Relaxed structures from a DFT study of hexafluoroacetylacetone (enol) adsorbed on Si(100)-(2×1), with one H on each dimer atom

They can include metastable forms and reference structures, such as a clean host or a free molecule. Learned potentials proposed many of the starting structures, and made any amorphous part.

A slab (C5F6H26O2Si56), relaxed in r2SCAN+rVV10 with the first 32 atoms held:
95
Lattice="10.8715 0 0 0 10.8715 0 0 0 31" pbc="T T F"
H 0.806 0.806 5.006
H 6.239 0.804 5
H 1.912 1.912 5.006
H 7.35 1.914 5
H 3.524 3.524 5.006
H 8.957 3.522 5
H 4.63 4.63 5.006
H 10.068 4.632 5
H 0.804 6.239 5
H 6.242 6.242 5.006
H 7.348 7.348 5.006
H 1.914 7.35 5
H 3.522 8.957 5
H 8.959 8.959 5.006
H 4.632 10.068 5
H 10.066 10.066 5.006
Si 0 0 5.928
Si 5.436 0 5.928
Si 2.718 2.718 5.928
Si 8.154 2.718 5.928
Si 0 5.436 5.928
Si 5.436 5.436 5.928
Si 2.718 8.154 5.928
Si 8.154 8.154 5.928
Si 4.077 1.359 7.287
Si 9.513 1.359 7.287
Si 1.359 4.077 7.287
Si 6.795 4.077 7.287
Si 4.077 6.795 7.287
Si 9.513 6.795 7.287
Si 1.359 9.513 7.287
Si 6.795 9.513 7.287
Si 8.131 0.025 8.643
Si 5.46 2.695 8.644
Si 10.847 2.741 8.643
Si 8.177 5.412 8.644
Si 2.696 5.459 8.643
Si 0.024 8.132 8.644
Si 5.412 8.177 8.643
Si 2.741 10.848 8.643
Si 1.356 1.357 9.916
Si 4.079 4.077 9.918
Si 6.794 6.793 9.917
Si 9.514 9.516 9.917
Si 6.798 1.361 10.086
Si 9.51 4.074 10.085
Si 1.36 6.794 10.083
Si 4.077 9.513 10.084
Si 10.869 0.002 11.239
Si 2.716 2.716 11.226
Si 5.437 5.435 11.237
Si 8.153 8.157 11.227
Si 5.438 0 11.483
Si 8.156 2.716 11.495
Si -0.001 5.434 11.48
Si 2.718 8.154 11.484
Si 9.59 1.28 12.741
Si 3.999 1.435 12.717
Si 1.433 3.996 12.718
Si 6.718 4.153 12.735
Si 4.151 6.72 12.726
Si 9.439 6.875 12.714
Si 6.874 9.437 12.723
Si 1.283 9.588 12.726
Si 2.217 0.504 13.942
Si 0.517 2.207 13.948
Si 4.915 3.229 13.935
Si 3.215 4.93 13.937
Si 7.648 5.956 13.932
Si 5.94 7.652 13.943
Si 10.366 8.657 13.943
Si 8.661 10.357 13.951
H 2.601 0.129 15.335
H 0.17 2.589 15.348
H 5.26 2.839 15.333
H 2.829 5.293 15.332
H 8.052 5.603 15.324
H 5.568 8.029 15.339
H 10.743 8.269 15.335
H 8.276 10.711 15.348
F 8.209 2.733 15.658
C 8.304 2.86 16.997
F 9.193 3.829 17.255
F 8.77 1.717 17.49
F 3.766 6.535 17.531
C 6.91 3.193 17.562
H 7.27 5.356 17.563
C 6.561 4.564 17.736
O 6.146 2.247 17.783
C 5.283 4.839 18.126
F 5.753 7.151 18.139
H 4.827 3.047 18.183
O 4.369 3.935 18.349
C 4.784 6.256 18.352
F 4.351 6.397 19.611

A slab (C5F6H26O2Si56), relaxed in r2SCAN+rVV10 with the first 32 atoms held:
95
Lattice="10.8715 0 0 0 10.8715 0 0 0 31" pbc="T T F"
H 0.806 0.806 5.006
H 6.239 0.804 5
H 1.912 1.912 5.006
H 7.35 1.914 5
H 3.524 3.524 5.006
H 8.957 3.522 5
H 4.63 4.63 5.006
H 10.068 4.632 5
H 0.804 6.239 5
H 6.242 6.242 5.006
H 7.348 7.348 5.006
H 1.914 7.35 5
H 3.522 8.957 5
H 8.959 8.959 5.006
H 4.632 10.068 5
H 10.066 10.066 5.006
Si 0 0 5.928
Si 5.436 0 5.928
Si 2.718 2.718 5.928
Si 8.154 2.718 5.928
Si 0 5.436 5.928
Si 5.436 5.436 5.928
Si 2.718 8.154 5.928
Si 8.154 8.154 5.928
Si 4.077 1.359 7.287
Si 9.513 1.359 7.287
Si 1.359 4.077 7.287
Si 6.795 4.077 7.287
Si 4.077 6.795 7.287
Si 9.513 6.795 7.287
Si 1.359 9.513 7.287
Si 6.795 9.513 7.287
Si 8.131 0.024 8.645
Si 5.459 2.696 8.643
Si 10.849 2.74 8.644
Si 8.177 5.413 8.642
Si 2.695 5.46 8.645
Si 0.025 8.131 8.643
Si 5.412 8.177 8.644
Si 2.742 10.847 8.643
Si 1.359 1.355 9.916
Si 4.078 4.079 9.918
Si 6.795 6.795 9.916
Si 9.516 9.514 9.918
Si 6.793 1.36 10.084
Si 9.512 4.078 10.082
Si 1.361 6.799 10.086
Si 4.075 9.512 10.086
Si 2.719 2.713 11.227
Si 5.436 5.44 11.236
Si 8.156 8.154 11.229
Si 0.003 10.87 11.238
Si 5.434 0 11.485
Si 8.153 2.72 11.483
Si 10.87 5.44 11.48
Si 2.717 8.158 11.494
Si 9.588 1.284 12.723
Si 3.997 1.434 12.726
Si 1.433 3.998 12.709
Si 6.72 4.156 12.725
Si 4.159 6.726 12.732
Si 9.435 6.873 12.724
Si 6.872 9.436 12.718
Si 1.283 9.593 12.742
Si 0.501 2.22 13.94
Si 4.932 3.221 13.94
Si 3.229 4.919 13.918
Si 7.648 5.945 13.945
Si 5.951 7.653 13.948
Si 10.356 8.664 13.948
Si 8.655 10.368 13.941
Si 2.205 0.52 13.956
H 0.111 2.613 15.327
H 5.299 2.853 15.341
H 2.825 5.273 15.308
H 8.029 5.566 15.339
H 5.597 8.047 15.34
H 10.713 8.281 15.346
H 8.274 10.745 15.335
H 2.583 0.167 15.355
F 2.711 8.201 15.748
C 2.924 8.211 17.08
F 3.854 9.12 17.348
O 4.573 6.537 17.434
F 1.933 2.471 17.539
C 3.368 6.802 17.517
F 1.78 8.581 17.673
H 4.546 5.006 17.789
C 2.367 5.865 17.905
O 4.013 4.177 18.036
H 1.327 6.138 17.969
C 2.776 4.579 18.118
C 1.817 3.449 18.445
F 0.549 3.87 18.453
F 2.095 2.933 19.649

A slab (C5F6H26O2Si56), relaxed in r2SCAN+rVV10 with the first 32 atoms held:
95
Lattice="10.8715 0 0 0 10.8715 0 0 0 31" pbc="T T F"
H 0.806 0.806 5.006
H 6.239 0.804 5
H 1.912 1.912 5.006
H 7.35 1.914 5
H 3.524 3.524 5.006
H 8.957 3.522 5
H 4.63 4.63 5.006
H 10.068 4.632 5
H 0.804 6.239 5
H 6.242 6.242 5.006
H 7.348 7.348 5.006
H 1.914 7.35 5
H 3.522 8.957 5
H 8.959 8.959 5.006
H 4.632 10.068 5
H 10.066 10.066 5.006
Si 0 0 5.928
Si 5.436 0 5.928
Si 2.718 2.718 5.928
Si 8.154 2.718 5.928
Si 0 5.436 5.928
Si 5.436 5.436 5.928
Si 2.718 8.154 5.928
Si 8.154 8.154 5.928
Si 4.077 1.359 7.287
Si 9.513 1.359 7.287
Si 1.359 4.077 7.287
Si 6.795 4.077 7.287
Si 4.077 6.795 7.287
Si 9.513 6.795 7.287
Si 1.359 9.513 7.287
Si 6.795 9.513 7.287
Si 8.131 0.024 8.645
Si 5.459 2.696 8.643
Si 10.849 2.74 8.644
Si 8.177 5.413 8.643
Si 2.695 5.461 8.645
Si 0.025 8.131 8.643
Si 5.412 8.177 8.644
Si 2.742 10.847 8.643
Si 1.359 1.355 9.916
Si 4.078 4.079 9.918
Si 6.795 6.795 9.916
Si 9.516 9.514 9.918
Si 6.793 1.36 10.084
Si 9.512 4.078 10.082
Si 1.361 6.8 10.086
Si 4.075 9.512 10.086
Si 2.719 2.714 11.227
Si 5.436 5.439 11.235
Si 8.155 8.155 11.229
Si 0.003 10.869 11.238
Si 5.433 0 11.485
Si 8.153 2.719 11.483
Si 10.87 5.44 11.48
Si 2.717 8.158 11.495
Si 9.587 1.284 12.722
Si 3.996 1.434 12.726
Si 1.433 3.999 12.71
Si 6.72 4.155 12.725
Si 4.159 6.725 12.732
Si 9.435 6.873 12.723
Si 6.872 9.436 12.719
Si 1.282 9.594 12.742
Si 0.499 2.221 13.939
Si 4.932 3.221 13.94
Si 3.229 4.918 13.919
Si 7.649 5.944 13.944
Si 5.952 7.651 13.948
Si 10.356 8.664 13.948
Si 8.655 10.368 13.942
Si 2.204 0.522 13.955
H 0.109 2.613 15.326
H 5.299 2.853 15.341
H 2.829 5.272 15.311
H 8.03 5.565 15.338
H 5.599 8.041 15.341
H 10.711 8.281 15.346
H 8.274 10.746 15.335
H 2.58 0.172 15.356
F 2.712 8.21 15.712
C 2.923 8.251 17.044
F 3.867 9.151 17.289
O 4.546 6.569 17.477
C 3.342 6.846 17.517
F 1.861 2.53 17.573
F 1.785 8.655 17.625
H 4.492 5.044 17.861
C 2.32 5.925 17.888
H 1.28 6.209 17.912
O 3.944 4.225 18.105
C 2.708 4.64 18.139
F 0.465 3.96 18.416
C 1.728 3.526 18.456
F 1.963 3.03 19.678

A slab (C5F6H26O2Si56), relaxed in r2SCAN+rVV10 with the first 32 atoms held:
95
Lattice="10.8715 0 0 0 10.8715 0 0 0 31" pbc="T T F"
H 0.806 0.806 5.006
H 6.239 0.804 5
H 1.912 1.912 5.006
H 7.35 1.914 5
H 3.524 3.524 5.006
H 8.957 3.522 5
H 4.63 4.63 5.006
H 10.068 4.632 5
H 0.804 6.239 5
H 6.242 6.242 5.006
H 7.348 7.348 5.006
H 1.914 7.35 5
H 3.522 8.957 5
H 8.959 8.959 5.006
H 4.632 10.068 5
H 10.066 10.066 5.006
Si 0 0 5.928
Si 5.436 0 5.928
Si 2.718 2.718 5.928
Si 8.154 2.718 5.928
Si 0 5.436 5.928
Si 5.436 5.436 5.928
Si 2.718 8.154 5.928
Si 8.154 8.154 5.928
Si 4.077 1.359 7.287
Si 9.513 1.359 7.287
Si 1.359 4.077 7.287
Si 6.795 4.077 7.287
Si 4.077 6.795 7.287
Si 9.513 6.795 7.287
Si 1.359 9.513 7.287
Si 6.795 9.513 7.287
Si 8.129 0.024 8.643
Si 5.459 2.693 8.644
Si 10.849 2.742 8.644
Si 8.177 5.414 8.644
Si 2.695 5.458 8.643
Si 0.022 8.13 8.643
Si 5.414 8.178 8.644
Si 2.743 10.848 8.644
Si 1.362 1.36 9.916
Si 4.077 4.075 9.917
Si 6.795 6.796 9.919
Si 9.508 9.511 9.915
Si 6.793 1.357 10.087
Si 9.511 4.076 10.084
Si 1.358 6.793 10.082
Si 4.081 9.515 10.085
Si 10.868 0.001 11.223
Si 2.72 2.716 11.237
Si 5.436 5.434 11.23
Si 8.151 8.156 11.239
Si 5.439 0 11.495
Si 8.152 2.717 11.486
Si -0.001 5.434 11.484
Si 2.721 8.152 11.476
Si 9.59 1.28 12.721
Si 4.004 1.438 12.736
Si 1.435 4 12.726
Si 6.715 4.152 12.725
Si 4.152 6.717 12.719
Si 9.437 6.869 12.725
Si 6.875 9.438 12.742
Si 1.28 9.585 12.706
Si 2.199 0.503 13.922
Si 0.504 2.21 13.941
Si 3.221 4.934 13.943
Si 7.648 5.939 13.945
Si 5.942 7.638 13.941
Si 10.374 8.657 13.937
Si 8.678 10.361 13.949
Si 4.925 3.235 13.952
H 2.548 0.092 15.31
H 0.131 2.577 15.34
H 2.845 5.316 15.337
H 8.022 5.562 15.34
H 5.549 7.991 15.337
H 10.759 8.284 15.329
H 5.302 2.885 15.352
H 8.343 10.743 15.351
F 5.617 0.114 15.656
C 5.611 10.835 16.996
F 1.836 7.306 17.186
F 6.312 9.737 17.29
F 6.225 1.017 17.531
H 4.114 8.593 17.53
C 4.174 10.721 17.47
O 3.579 1.005 17.593
C 3.567 9.515 17.653
H 2.618 0.784 17.823
C 2.175 9.525 17.966
O 1.5 10.55 18.1
C 1.49 8.158 18.166
F 0.17 8.266 18.189
F 1.897 7.623 19.332

A slab (C5F6H26O2Si56), relaxed in r2SCAN+rVV10 with the first 32 atoms held:
95
Lattice="10.8715 0 0 0 10.8715 0 0 0 31" pbc="T T F"
H 0.806 0.806 5.006
H 6.239 0.804 5
H 1.912 1.912 5.006
H 7.35 1.914 5
H 3.524 3.524 5.006
H 8.957 3.522 5
H 4.63 4.63 5.006
H 10.068 4.632 5
H 0.804 6.239 5
H 6.242 6.242 5.006
H 7.348 7.348 5.006
H 1.914 7.35 5
H 3.522 8.957 5
H 8.959 8.959 5.006
H 4.632 10.068 5
H 10.066 10.066 5.006
Si 0 0 5.928
Si 5.436 0 5.928
Si 2.718 2.718 5.928
Si 8.154 2.718 5.928
Si 0 5.436 5.928
Si 5.436 5.436 5.928
Si 2.718 8.154 5.928
Si 8.154 8.154 5.928
Si 4.077 1.359 7.287
Si 9.513 1.359 7.287
Si 1.359 4.077 7.287
Si 6.795 4.077 7.287
Si 4.077 6.795 7.287
Si 9.513 6.795 7.287
Si 1.359 9.513 7.287
Si 6.795 9.513 7.287
Si 8.131 0.023 8.645
Si 5.458 2.694 8.644
Si 10.849 2.743 8.645
Si 8.177 5.413 8.642
Si 2.694 5.459 8.645
Si 0.024 8.129 8.642
Si 5.413 8.177 8.643
Si 2.74 10.853 8.643
Si 1.36 1.364 9.922
Si 4.077 4.076 9.919
Si 6.798 6.796 9.917
Si 9.514 9.508 9.915
Si 6.795 1.36 10.084
Si 9.512 4.079 10.084
Si 1.356 6.792 10.086
Si 4.076 9.516 10.079
Si 2.722 2.721 11.244
Si 5.446 5.428 11.23
Si 8.16 8.149 11.236
Si 0.003 10.866 11.228
Si 8.155 2.72 11.483
Si 10.863 5.44 11.491
Si 2.713 8.161 11.477
Si 5.437 10.868 11.482
Si 9.583 1.271 12.712
Si 4.005 1.428 12.728
Si 1.42 4.001 12.735
Si 6.728 4.155 12.733
Si 4.166 6.737 12.702
Si 9.433 6.87 12.743
Si 6.876 9.436 12.719
Si 1.278 9.587 12.728
Si 2.212 0.503 13.946
Si 0.495 2.192 13.935
Si 4.941 3.214 13.939
Si 3.247 4.939 13.893
Si 5.95 7.652 13.943
Si 8.66 10.363 13.946
Si 7.646 5.941 13.97
Si 10.365 8.661 13.958
H 2.584 0.133 15.344
H 0.091 2.548 15.328
H 5.289 2.868 15.349
H 5.55 8.06 15.32
H 8.277 10.753 15.334
O 2.9 5.485 15.449
H 8.013 5.563 15.363
H 10.747 8.3 15.352
F 0.206 5.453 15.897
H 2.031 3.67 15.986
C 2.355 4.619 16.439
H 4.304 6.233 16.361
C 1.064 5.282 16.925
O 4.949 6.03 17.062
C 3.311 4.332 17.549
F 1.29 6.483 17.465
F 0.457 4.513 17.838
C 4.457 4.988 17.753
H 3.063 3.513 18.207
F 6.599 4.2 18.295
C 5.426 4.583 18.835
F 4.966 3.565 19.572
F 5.684 5.607 19.661

A slab (C5F6H26O2Si56), relaxed in r2SCAN+rVV10 with the first 32 atoms held:
95
Lattice="10.8715 0 0 0 10.8715 0 0 0 31" pbc="T T F"
H 0.806 0.806 5.006
H 6.239 0.804 5
H 1.912 1.912 5.006
H 7.35 1.914 5
H 3.524 3.524 5.006
H 8.957 3.522 5
H 4.63 4.63 5.006
H 10.068 4.632 5
H 0.804 6.239 5
H 6.242 6.242 5.006
H 7.348 7.348 5.006
H 1.914 7.35 5
H 3.522 8.957 5
H 8.959 8.959 5.006
H 4.632 10.068 5
H 10.066 10.066 5.006
Si 0 0 5.928
Si 5.436 0 5.928
Si 2.718 2.718 5.928
Si 8.154 2.718 5.928
Si 0 5.436 5.928
Si 5.436 5.436 5.928
Si 2.718 8.154 5.928
Si 8.154 8.154 5.928
Si 4.077 1.359 7.287
Si 9.513 1.359 7.287
Si 1.359 4.077 7.287
Si 6.795 4.077 7.287
Si 4.077 6.795 7.287
Si 9.513 6.795 7.287
Si 1.359 9.513 7.287
Si 6.795 9.513 7.287
Si 8.132 0.023 8.644
Si 5.46 2.695 8.645
Si 10.848 2.744 8.643
Si 8.175 5.414 8.643
Si 2.695 5.458 8.645
Si 0.024 8.129 8.644
Si 5.412 8.176 8.643
Si 2.74 10.852 8.642
Si 1.36 1.364 9.918
Si 4.077 4.076 9.92
Si 6.793 6.795 9.92
Si 9.514 9.51 9.917
Si 6.797 1.36 10.085
Si 9.513 4.081 10.082
Si 1.357 6.791 10.086
Si 4.075 9.513 10.078
Si 0 0.003 11.229
Si 2.72 2.72 11.24
Si 5.436 5.431 11.239
Si 8.158 8.149 11.234
Si 8.161 2.721 11.483
Si 10.866 5.437 11.491
Si 2.715 8.156 11.478
Si 5.438 10.865 11.477
Si 9.594 1.284 12.723
Si 4.003 1.42 12.721
Si 1.421 3.996 12.735
Si 6.733 4.157 12.728
Si 4.154 6.732 12.725
Si 9.431 6.869 12.739
Si 6.87 9.433 12.717
Si 1.28 9.591 12.719
Si 2.215 0.498 13.946
Si 4.952 3.2 13.926
Si 3.253 4.9 13.909
Si 5.947 7.651 13.949
Si 10.351 8.678 13.935
Si 8.649 10.375 13.937
Si 0.51 2.197 13.957
Si 7.645 5.944 13.968
H 1.955 7.012 15.226
H 2.598 0.11 15.337
H 5.291 2.864 15.342
H 5.56 8.056 15.329
H 10.724 8.337 15.337
H 8.274 10.748 15.333
H 0.132 2.555 15.353
H 8.014 5.565 15.361
O 2.975 5.221 15.537
F 0.171 5.319 15.717
C 2.279 6.349 16.046
H 4.362 5.043 16.708
C 0.984 5.821 16.674
C 3.098 7.124 17.023
O 4.906 5.559 17.33
F 0.315 6.8 17.298
H 2.719 8.093 17.313
C 4.259 6.715 17.544
F 1.22 4.848 17.556
F 6.279 7.831 17.991
C 5.053 7.584 18.489
F 4.459 8.764 18.71
F 5.219 6.978 19.673

A slab (C5F6H26O2Si56), relaxed in r2SCAN+rVV10 with the first 32 atoms held:
95
Lattice="10.8715 0 0 0 10.8715 0 0 0 31" pbc="T T F"
H 0.806 0.806 5.006
H 6.239 0.804 5
H 1.912 1.912 5.006
H 7.35 1.914 5
H 3.524 3.524 5.006
H 8.957 3.522 5
H 4.63 4.63 5.006
H 10.068 4.632 5
H 0.804 6.239 5
H 6.242 6.242 5.006
H 7.348 7.348 5.006
H 1.914 7.35 5
H 3.522 8.957 5
H 8.959 8.959 5.006
H 4.632 10.068 5
H 10.066 10.066 5.006
Si 0 0 5.928
Si 5.436 0 5.928
Si 2.718 2.718 5.928
Si 8.154 2.718 5.928
Si 0 5.436 5.928
Si 5.436 5.436 5.928
Si 2.718 8.154 5.928
Si 8.154 8.154 5.928
Si 4.077 1.359 7.287
Si 9.513 1.359 7.287
Si 1.359 4.077 7.287
Si 6.795 4.077 7.287
Si 4.077 6.795 7.287
Si 9.513 6.795 7.287
Si 1.359 9.513 7.287
Si 6.795 9.513 7.287
Si 8.132 0.022 8.645
Si 5.459 2.695 8.642
Si 10.85 2.74 8.645
Si 8.18 5.411 8.643
Si 2.694 5.462 8.644
Si 0.021 8.132 8.644
Si 5.412 8.178 8.644
Si 2.741 10.849 8.644
Si 1.358 1.356 9.92
Si 4.076 4.077 9.914
Si 6.798 6.796 9.913
Si 9.514 9.514 9.923
Si 6.795 1.359 10.082
Si 9.516 4.078 10.085
Si 1.357 6.798 10.084
Si 4.073 9.511 10.085
Si 2.718 2.719 11.231
Si 5.445 5.431 11.225
Si 8.155 8.149 11.236
Si 0.006 10.866 11.242
Si 5.431 0.003 11.48
Si 8.159 2.712 11.481
Si 0.003 5.439 11.488
Si 2.709 8.158 11.489
Si 9.59 1.279 12.726
Si 3.997 1.436 12.723
Si 1.437 4 12.725
Si 6.723 4.144 12.718
Si 4.147 6.708 12.707
Si 9.448 6.881 12.731
Si 6.875 9.45 12.722
Si 1.28 9.588 12.75
Si 0.504 2.216 13.946
Si 4.934 3.221 13.94
Si 3.232 4.921 13.941
Si 7.669 5.922 13.935
Si 5.957 7.633 13.902
Si 2.21 0.518 13.954
Si 10.36 8.666 13.973
Si 8.659 10.37 13.956
H 2.599 0.168 15.35
H 0.126 2.599 15.339
H 5.315 2.848 15.335
H 2.866 5.291 15.338
H 8.042 5.54 15.331
H 8.266 10.766 15.338
O 5.446 8.129 15.434
H 10.714 8.287 15.367
H 3.686 8.511 15.435
O 2.833 8.308 15.864
H 6.068 6.418 16.439
C 5.618 7.403 16.64
F 7.828 8.23 16.778
C 3.139 7.63 16.986
F 1.06 6.535 17.059
C 4.343 7.222 17.395
C 6.67 8.154 17.463
C 1.886 7.33 17.769
F 6.288 9.4 17.754
F 1.209 8.456 18.044
H 4.411 6.684 18.33
F 6.917 7.507 18.612
F 2.146 6.711 18.926
